Relaxed structures from a DFT study of atomic O adsorbed on Ru(10-15) precovered with 8.9 CO per nm²

They can include metastable forms and reference structures, such as a clean host or a free molecule. Learned potentials proposed many of the starting structures, and made any amorphous part.

A slab (C12O13Ru80), relaxed in rev-vdW-DF2 with the first 40 atoms held:
105
Lattice="12.5651 0 0 -1.1695 10.7792 0 0 0 22.5" pbc="T T F"
Ru 6.883 0.747 6
Ru 6.591 3.442 6
Ru 6.299 6.136 6
Ru 6.006 8.831 6
Ru 0.308 0.034 6.134
Ru 0.016 2.728 6.134
Ru -0.276 5.423 6.134
Ru -0.569 8.118 6.134
Ru 4.544 1.856 6.804
Ru 4.252 4.551 6.804
Ru 3.96 7.246 6.804
Ru 3.667 9.941 6.804
Ru 10.535 1.143 6.937
Ru 10.242 3.838 6.937
Ru 9.95 6.533 6.937
Ru 9.657 9.227 6.937
Ru 2.498 0.271 7.607
Ru 2.205 2.966 7.607
Ru 1.913 5.661 7.607
Ru 1.621 8.355 7.607
Ru 8.196 2.252 7.741
Ru 7.903 4.947 7.741
Ru 7.611 7.642 7.741
Ru 7.318 10.337 7.741
Ru 0.159 1.381 8.411
Ru -0.134 4.075 8.411
Ru -0.426 6.77 8.411
Ru -0.718 9.465 8.411
Ru 6.149 0.667 8.544
Ru 5.857 3.362 8.544
Ru 5.564 6.057 8.544
Ru 5.272 8.752 8.544
Ru 10.385 2.49 9.214
Ru 10.092 5.185 9.214
Ru 9.8 7.88 9.214
Ru 9.508 10.574 9.214
Ru 3.81 1.777 9.348
Ru 3.518 4.471 9.348
Ru 3.225 7.166 9.348
Ru 2.933 9.861 9.348
Ru 8.347 0.903 9.989
Ru 8.046 3.601 9.997
Ru 7.752 6.295 9.973
Ru 7.465 8.983 10.003
Ru 1.761 0.196 10.112
Ru 1.473 2.886 10.11
Ru 1.179 5.594 10.134
Ru 0.901 8.266 10.141
Ru 6.008 2.02 10.771
Ru 5.701 4.698 10.781
Ru 5.412 7.411 10.765
Ru 5.116 10.095 10.782
Ru 11.976 1.297 10.913
Ru 11.666 3.996 10.925
Ru 11.376 6.69 10.894
Ru 11.086 9.379 10.927
Ru 3.932 0.414 11.572
Ru 3.323 5.816 11.587
Ru 3.048 8.506 11.647
Ru 9.633 2.408 11.688
Ru 3.633 3.116 11.678
Ru 9.347 5.107 11.705
Ru 9.058 7.798 11.712
Ru 8.768 10.486 11.684
Ru 1.548 1.538 12.347
Ru 1.274 4.232 12.404
Ru 1.066 6.934 12.371
Ru 0.718 9.639 12.412
Ru 7.669 0.803 12.535
Ru 7.34 3.539 12.463
Ru 7.044 6.213 12.531
Ru 6.717 8.908 12.464
Ru 11.793 2.652 13.199
Ru 11.472 5.258 13.176
Ru 11.17 8.117 13.179
Ru 10.925 10.726 13.206
Ru 5.056 4.624 13.34
Ru 4.691 7.333 13.327
Ru 4.462 9.97 13.334
Ru 5.366 1.932 13.366
C 3.429 2.035 13.563
O -0.166 6.808 13.987
C 8.373 0.886 14.306
O 2.492 1.788 14.316
C 1.596 4.438 14.284
C 7.774 6.326 14.292
C 1.166 9.591 14.271
C 10.686 3.834 14.46
C 10.103 9.337 14.47
C 6.067 3.43 14.683
C 5.286 8.703 14.747
C 11.948 1.286 14.776
C 5.389 0.6 14.898
C 4.674 5.971 14.851
O 8.747 0.932 15.393
O 9.979 3.833 15.394
O 1.764 4.571 15.416
O 8.169 6.382 15.371
O 9.417 9.186 15.409
O 1.411 9.539 15.396
O 6.621 3.486 15.719
O 5.792 8.754 15.807
O 11.999 1.313 15.943
O 5.217 0.497 16.049
O 4.456 5.908 16

A slab (C12O13Ru80), relaxed in rev-vdW-DF2 with the first 40 atoms held:
105
Lattice="12.5651 0 0 -1.1695 10.7792 0 0 0 22.5" pbc="T T F"
Ru 6.883 0.747 6
Ru 6.591 3.442 6
Ru 6.299 6.136 6
Ru 6.006 8.831 6
Ru 0.308 0.034 6.134
Ru 0.016 2.728 6.134
Ru -0.276 5.423 6.134
Ru -0.569 8.118 6.134
Ru 4.544 1.856 6.804
Ru 4.252 4.551 6.804
Ru 3.96 7.246 6.804
Ru 3.667 9.941 6.804
Ru 10.535 1.143 6.937
Ru 10.242 3.838 6.937
Ru 9.95 6.533 6.937
Ru 9.657 9.227 6.937
Ru 2.498 0.271 7.607
Ru 2.205 2.966 7.607
Ru 1.913 5.661 7.607
Ru 1.621 8.355 7.607
Ru 8.196 2.252 7.741
Ru 7.903 4.947 7.741
Ru 7.611 7.642 7.741
Ru 7.318 10.337 7.741
Ru 0.159 1.381 8.411
Ru -0.134 4.075 8.411
Ru -0.426 6.77 8.411
Ru -0.718 9.465 8.411
Ru 6.149 0.667 8.544
Ru 5.857 3.362 8.544
Ru 5.564 6.057 8.544
Ru 5.272 8.752 8.544
Ru 10.385 2.49 9.214
Ru 10.092 5.185 9.214
Ru 9.8 7.88 9.214
Ru 9.508 10.574 9.214
Ru 3.81 1.777 9.348
Ru 3.518 4.471 9.348
Ru 3.225 7.166 9.348
Ru 2.933 9.861 9.348
Ru 8.312 0.901 10.012
Ru 8.04 3.604 9.999
Ru 7.743 6.294 9.983
Ru 7.458 8.985 9.999
Ru 1.768 0.199 10.113
Ru 1.465 2.885 10.118
Ru 1.174 5.576 10.127
Ru 0.885 8.278 10.119
Ru 6.011 2.01 10.768
Ru 5.688 4.715 10.783
Ru 5.395 7.392 10.787
Ru 5.128 10.11 10.768
Ru 11.959 1.29 10.895
Ru 11.694 3.982 10.942
Ru 11.369 6.696 10.887
Ru 11.099 9.401 10.934
Ru 3.933 0.423 11.635
Ru 3.63 3.14 11.605
Ru 3.333 5.818 11.581
Ru 3.068 8.495 11.607
Ru 9.646 2.449 11.711
Ru 9.331 5.109 11.688
Ru 9.043 7.787 11.689
Ru 8.783 10.46 11.709
Ru 1.29 4.225 12.327
Ru 7.04 6.216 12.426
Ru 0.982 6.898 12.419
Ru 0.721 9.646 12.415
Ru 1.577 1.561 12.45
Ru 7.644 0.832 12.584
Ru 7.292 3.564 12.562
Ru 6.722 8.865 12.561
C 9.604 1.042 13.205
Ru 11.842 2.685 13.185
Ru 11.518 5.322 13.196
Ru 11.183 8.039 13.22
Ru 10.966 10.712 13.192
Ru 5.293 1.919 13.322
Ru 4.965 4.597 13.343
Ru 4.697 7.347 13.342
Ru 4.432 10.026 13.337
O 10.463 1.132 14.166
C 1.777 1.936 14.309
C 1.349 6.633 14.278
C 1.231 9.742 14.253
C 7.946 3.647 14.357
C 10.326 6.582 14.389
C 7.362 8.906 14.361
O 4.613 5.955 14.607
C 6.17 0.682 14.732
C 11.506 4.069 14.761
C 10.803 9.239 14.759
C 4.895 3.17 14.879
C 4.358 8.747 14.9
O 9.578 6.459 15.284
O 1.904 2.141 15.441
O 8.307 3.666 15.449
O 1.582 6.496 15.401
O 1.468 9.8 15.381
O 7.694 8.945 15.462
O 6.626 0.734 15.816
O 11.441 3.891 15.915
O 10.634 9.436 15.899
O 4.703 3.195 16.029
O 4.219 8.649 16.053

A slab (C12O13Ru80), relaxed in rev-vdW-DF2 with the first 40 atoms held:
105
Lattice="12.5651 0 0 -1.1695 10.7792 0 0 0 22.5" pbc="T T F"
Ru 6.883 0.747 6
Ru 6.591 3.442 6
Ru 6.299 6.136 6
Ru 6.006 8.831 6
Ru 0.308 0.034 6.134
Ru 0.016 2.728 6.134
Ru -0.276 5.423 6.134
Ru -0.569 8.118 6.134
Ru 4.544 1.856 6.804
Ru 4.252 4.551 6.804
Ru 3.96 7.246 6.804
Ru 3.667 9.941 6.804
Ru 10.535 1.143 6.937
Ru 10.242 3.838 6.937
Ru 9.95 6.533 6.937
Ru 9.657 9.227 6.937
Ru 2.498 0.271 7.607
Ru 2.205 2.966 7.607
Ru 1.913 5.661 7.607
Ru 1.621 8.355 7.607
Ru 8.196 2.252 7.741
Ru 7.903 4.947 7.741
Ru 7.611 7.642 7.741
Ru 7.318 10.337 7.741
Ru 0.159 1.381 8.411
Ru -0.134 4.075 8.411
Ru -0.426 6.77 8.411
Ru -0.718 9.465 8.411
Ru 6.149 0.667 8.544
Ru 5.857 3.362 8.544
Ru 5.564 6.057 8.544
Ru 5.272 8.752 8.544
Ru 10.385 2.49 9.214
Ru 10.092 5.185 9.214
Ru 9.8 7.88 9.214
Ru 9.508 10.574 9.214
Ru 3.81 1.777 9.348
Ru 3.518 4.471 9.348
Ru 3.225 7.166 9.348
Ru 2.933 9.861 9.348
Ru 8.348 0.904 9.988
Ru 8.043 3.596 10.004
Ru 7.724 6.292 9.989
Ru 7.46 8.989 10.009
Ru 1.762 0.196 10.119
Ru 1.473 2.888 10.116
Ru 1.18 5.596 10.136
Ru 0.897 8.263 10.138
Ru 6 2.01 10.771
Ru 5.706 4.707 10.785
Ru 5.415 7.4 10.772
Ru 5.108 10.103 10.782
Ru 11.979 1.297 10.911
Ru 11.657 4.013 10.942
Ru 11.383 6.69 10.901
Ru 11.08 9.361 10.943
Ru 3.937 0.421 11.569
Ru 3.319 5.815 11.598
Ru 3.041 8.51 11.649
Ru 9.633 2.407 11.685
Ru 3.638 3.11 11.675
Ru 9.363 5.077 11.701
Ru 9.062 7.833 11.707
Ru 8.768 10.489 11.68
Ru 1.553 1.542 12.346
Ru 1.25 4.246 12.416
Ru 1.088 6.938 12.364
Ru 0.688 9.62 12.42
Ru 7.678 0.805 12.541
Ru 7.321 3.519 12.469
Ru 6.692 8.915 12.467
Ru 7.02 6.21 12.561
Ru 11.801 2.648 13.205
C 8.917 6.426 13.237
Ru 10.927 10.729 13.209
Ru 5.083 4.637 13.344
Ru 11.485 5.235 13.257
Ru 4.725 7.324 13.329
Ru 11.177 8.137 13.26
Ru 4.459 9.976 13.329
Ru 5.368 1.924 13.368
C 3.433 2.043 13.567
O -0.084 6.816 13.98
O 9.717 6.509 14.215
C 8.416 0.889 14.295
O 2.493 1.8 14.316
C 1.675 4.471 14.272
C 1.172 9.617 14.271
C 10.77 3.735 14.544
C 10.145 9.449 14.541
C 6.133 3.431 14.651
C 5.374 8.729 14.704
C 12.086 1.304 14.77
C 5.412 0.615 14.907
C 4.891 5.991 14.877
O 8.808 0.938 15.377
O 1.9 4.625 15.392
O 1.43 9.589 15.394
O 10.088 3.764 15.494
O 9.483 9.266 15.488
O 6.719 3.478 15.67
O 5.923 8.799 15.742
O 12.231 1.334 15.929
O 4.796 5.957 16.044
O 5.268 0.492 16.059

A slab (C12O13Ru80), relaxed in rev-vdW-DF2 with the first 40 atoms held:
105
Lattice="12.5651 0 0 -1.1695 10.7792 0 0 0 22.5" pbc="T T F"
Ru 6.883 0.747 6
Ru 6.591 3.442 6
Ru 6.299 6.136 6
Ru 6.006 8.831 6
Ru 0.308 0.034 6.134
Ru 0.016 2.728 6.134
Ru -0.276 5.423 6.134
Ru -0.569 8.118 6.134
Ru 4.544 1.856 6.804
Ru 4.252 4.551 6.804
Ru 3.96 7.246 6.804
Ru 3.667 9.941 6.804
Ru 10.535 1.143 6.937
Ru 10.242 3.838 6.937
Ru 9.95 6.533 6.937
Ru 9.657 9.227 6.937
Ru 2.498 0.271 7.607
Ru 2.205 2.966 7.607
Ru 1.913 5.661 7.607
Ru 1.621 8.355 7.607
Ru 8.196 2.252 7.741
Ru 7.903 4.947 7.741
Ru 7.611 7.642 7.741
Ru 7.318 10.337 7.741
Ru 0.159 1.381 8.411
Ru -0.134 4.075 8.411
Ru -0.426 6.77 8.411
Ru -0.718 9.465 8.411
Ru 6.149 0.667 8.544
Ru 5.857 3.362 8.544
Ru 5.564 6.057 8.544
Ru 5.272 8.752 8.544
Ru 10.385 2.49 9.214
Ru 10.092 5.185 9.214
Ru 9.8 7.88 9.214
Ru 9.508 10.574 9.214
Ru 3.81 1.777 9.348
Ru 3.518 4.471 9.348
Ru 3.225 7.166 9.348
Ru 2.933 9.861 9.348
Ru 8.348 0.906 9.999
Ru 8.041 3.598 9.997
Ru 7.758 6.296 9.994
Ru 7.455 8.989 9.998
Ru 1.757 0.186 10.113
Ru 1.471 2.889 10.118
Ru 1.165 5.583 10.13
Ru 0.879 8.27 10.133
Ru 5.994 2.022 10.773
Ru 5.712 4.703 10.767
Ru 5.414 7.41 10.769
Ru 5.127 10.089 10.769
Ru 11.977 1.299 10.911
Ru 11.658 3.994 10.894
Ru 11.394 6.691 10.921
Ru 11.075 9.379 10.893
Ru 3.923 0.431 11.573
Ru 3.636 3.12 11.639
Ru 3.326 5.817 11.576
Ru 3.037 8.509 11.633
Ru 9.645 2.421 11.696
Ru 9.337 5.1 11.695
Ru 9.046 7.801 11.694
Ru 8.773 10.481 11.696
Ru 1.048 6.928 12.335
Ru 1.638 1.542 12.402
Ru 1.23 4.237 12.435
Ru 0.656 9.598 12.438
Ru 7.631 0.827 12.542
Ru 7.311 3.522 12.463
Ru 7.043 6.218 12.542
Ru 6.724 8.911 12.463
Ru 12.053 0.009 13.213
Ru 11.78 2.566 13.204
Ru 11.484 5.333 13.219
Ru 11.206 8.039 13.214
Ru 5.302 1.963 13.326
Ru 5.001 4.6 13.31
Ru 4.68 7.353 13.313
Ru 4.42 9.994 13.308
C 2.14 1.654 14.241
C 8.325 0.902 14.322
C 1.465 4.643 14.291
C 7.707 6.29 14.329
C 1.097 9.29 14.273
C 10.599 4.121 14.475
C 10.077 9.059 14.464
O 11.736 1.276 14.596
C 5.222 8.73 14.748
C 5.283 0.565 14.833
C 5.793 3.372 14.765
C 4.604 5.968 14.816
C 11.451 6.7 14.775
O 8.694 0.942 15.41
O 2.358 1.718 15.371
O 9.916 3.825 15.37
O 1.633 4.842 15.417
O 8.074 6.329 15.419
O 1.37 9.128 15.384
O 9.339 9.171 15.36
O 6.259 3.422 15.841
O 5.703 8.783 15.818
O 11.557 6.717 15.942
O 5.074 0.525 15.985
O 4.362 5.925 15.961

A slab (C12O13Ru80), relaxed in rev-vdW-DF2 with the first 40 atoms held:
105
Lattice="12.5651 0 0 -1.1695 10.7792 0 0 0 22.5" pbc="T T F"
Ru 6.883 0.747 6
Ru 6.591 3.442 6
Ru 6.299 6.136 6
Ru 6.006 8.831 6
Ru 0.308 0.034 6.134
Ru 0.016 2.728 6.134
Ru -0.276 5.423 6.134
Ru -0.569 8.118 6.134
Ru 4.544 1.856 6.804
Ru 4.252 4.551 6.804
Ru 3.96 7.246 6.804
Ru 3.667 9.941 6.804
Ru 10.535 1.143 6.937
Ru 10.242 3.838 6.937
Ru 9.95 6.533 6.937
Ru 9.657 9.227 6.937
Ru 2.498 0.271 7.607
Ru 2.205 2.966 7.607
Ru 1.913 5.661 7.607
Ru 1.621 8.355 7.607
Ru 8.196 2.252 7.741
Ru 7.903 4.947 7.741
Ru 7.611 7.642 7.741
Ru 7.318 10.337 7.741
Ru 0.159 1.381 8.411
Ru -0.134 4.075 8.411
Ru -0.426 6.77 8.411
Ru -0.718 9.465 8.411
Ru 6.149 0.667 8.544
Ru 5.857 3.362 8.544
Ru 5.564 6.057 8.544
Ru 5.272 8.752 8.544
Ru 10.385 2.49 9.214
Ru 10.092 5.185 9.214
Ru 9.8 7.88 9.214
Ru 9.508 10.574 9.214
Ru 3.81 1.777 9.348
Ru 3.518 4.471 9.348
Ru 3.225 7.166 9.348
Ru 2.933 9.861 9.348
Ru 8.335 0.903 10.004
Ru 8.051 3.601 10
Ru 7.748 6.294 9.99
Ru 7.467 8.989 10.001
Ru 1.767 0.193 10.118
Ru 1.465 2.889 10.121
Ru 1.17 5.577 10.122
Ru 0.883 8.277 10.113
Ru 6.01 2.007 10.764
Ru 5.694 4.71 10.783
Ru 5.407 7.401 10.78
Ru 5.127 10.11 10.766
Ru 11.951 1.286 10.896
Ru 11.687 3.994 10.923
Ru 11.365 6.696 10.895
Ru 11.096 9.384 10.916
Ru 3.936 0.425 11.634
Ru 3.638 3.138 11.601
Ru 3.327 5.806 11.582
Ru 3.061 8.506 11.604
Ru 9.638 2.406 11.694
Ru 9.34 5.108 11.695
Ru 9.053 7.789 11.696
Ru 8.764 10.5 11.695
Ru 1.319 4.24 12.32
Ru 1.56 1.559 12.433
Ru 7.038 6.217 12.425
Ru 0.979 6.901 12.427
Ru 0.757 9.632 12.412
Ru 7.609 0.829 12.465
Ru 7.319 3.536 12.565
Ru 6.743 8.898 12.565
Ru 11.813 2.667 13.189
Ru 11.535 5.325 13.185
Ru 11.215 8.035 13.208
Ru 10.93 10.727 13.204
Ru 5.295 1.925 13.328
Ru 4.982 4.591 13.334
Ru 4.704 7.354 13.325
Ru 4.433 10.021 13.342
C 1.767 1.962 14.29
C 7.997 3.596 14.349
C 1.353 6.655 14.287
C 1.247 9.771 14.253
C 10.931 1.167 14.39
C 10.355 6.604 14.398
C 7.403 8.986 14.353
O 4.613 5.957 14.578
C 6.104 0.673 14.755
C 11.53 3.969 14.76
C 10.819 9.349 14.761
C 4.916 3.159 14.886
C 4.376 8.76 14.903
O 10.17 1.121 15.278
O 9.601 6.471 15.284
O 1.918 2.178 15.416
O 8.352 3.627 15.444
O 1.59 6.525 15.409
O 1.481 9.849 15.38
O 7.735 9.032 15.454
O 6.582 0.726 15.827
O 11.498 3.981 15.929
O 10.718 9.348 15.925
O 4.732 3.222 16.035
O 4.25 8.627 16.053

A slab (C12O12Ru80), relaxed in rev-vdW-DF2 with the first 40 atoms held:
104
Lattice="12.5651 0 0 -1.1695 10.7792 0 0 0 22.5" pbc="T T F"
Ru 6.883 0.747 6
Ru 6.591 3.442 6
Ru 6.299 6.136 6
Ru 6.006 8.831 6
Ru 0.308 0.034 6.134
Ru 0.016 2.728 6.134
Ru -0.276 5.423 6.134
Ru -0.569 8.118 6.134
Ru 4.544 1.856 6.804
Ru 4.252 4.551 6.804
Ru 3.96 7.246 6.804
Ru 3.667 9.941 6.804
Ru 10.535 1.143 6.937
Ru 10.242 3.838 6.937
Ru 9.95 6.533 6.937
Ru 9.657 9.227 6.937
Ru 2.498 0.271 7.607
Ru 2.205 2.966 7.607
Ru 1.913 5.661 7.607
Ru 1.621 8.355 7.607
Ru 8.196 2.252 7.741
Ru 7.903 4.947 7.741
Ru 7.611 7.642 7.741
Ru 7.318 10.337 7.741
Ru 0.159 1.381 8.411
Ru -0.134 4.075 8.411
Ru -0.426 6.77 8.411
Ru -0.718 9.465 8.411
Ru 6.149 0.667 8.544
Ru 5.857 3.362 8.544
Ru 5.564 6.057 8.544
Ru 5.272 8.752 8.544
Ru 10.385 2.49 9.214
Ru 10.092 5.185 9.214
Ru 9.8 7.88 9.214
Ru 9.508 10.574 9.214
Ru 3.81 1.777 9.348
Ru 3.518 4.471 9.348
Ru 3.225 7.166 9.348
Ru 2.933 9.861 9.348
Ru 8.344 0.906 9.986
Ru 8.049 3.598 10.003
Ru 7.758 6.295 9.992
Ru 7.463 8.991 10.005
Ru 1.761 0.193 10.113
Ru 1.477 2.883 10.118
Ru 1.169 5.585 10.122
Ru 0.883 8.27 10.129
Ru 5.996 2.023 10.768
Ru 5.708 4.702 10.768
Ru 5.416 7.41 10.765
Ru 5.123 10.091 10.766
Ru 11.957 1.297 10.899
Ru 11.677 3.979 10.912
Ru 11.396 6.689 10.905
Ru 11.089 9.395 10.912
Ru 3.929 0.435 11.571
Ru 3.644 3.116 11.639
Ru 3.335 5.821 11.574
Ru 3.05 8.505 11.631
Ru 9.635 2.411 11.725
Ru 9.337 5.107 11.702
Ru 9.046 7.792 11.703
Ru 8.759 10.49 11.723
Ru 1.042 6.921 12.33
Ru 1.577 1.528 12.437
Ru 1.285 4.256 12.426
Ru 0.71 9.586 12.43
Ru 7.63 0.827 12.535
Ru 7.31 3.522 12.462
Ru 7.046 6.218 12.541
Ru 6.726 8.912 12.461
Ru 11.799 2.682 13.111
Ru 10.933 10.685 13.114
Ru 11.515 5.338 13.2
Ru 11.23 8.035 13.202
Ru 5.29 1.965 13.324
Ru 5.007 4.602 13.321
Ru 4.694 7.356 13.315
Ru 4.42 9.994 13.311
C 1.193 9.206 14.24
C 8.318 0.91 14.312
C 1.867 1.524 14.319
C 1.577 4.59 14.286
C 7.731 6.289 14.32
C 10.747 3.952 14.457
C 10.192 9.221 14.466
C 5.188 0.561 14.819
C 5.757 3.353 14.784
C 4.635 5.974 14.825
C 11.383 6.679 14.769
C 5.217 8.743 14.754
O 1.476 8.992 15.34
O 8.696 0.953 15.398
O 10.122 3.72 15.42
O 1.742 4.76 15.416
O 8.112 6.328 15.406
O 9.534 9.321 15.43
O 2.022 1.525 15.464
O 5.692 8.799 15.827
O 6.207 3.397 15.868
O 11.445 6.694 15.937
O 4.905 0.512 15.955
O 4.411 5.946 15.974
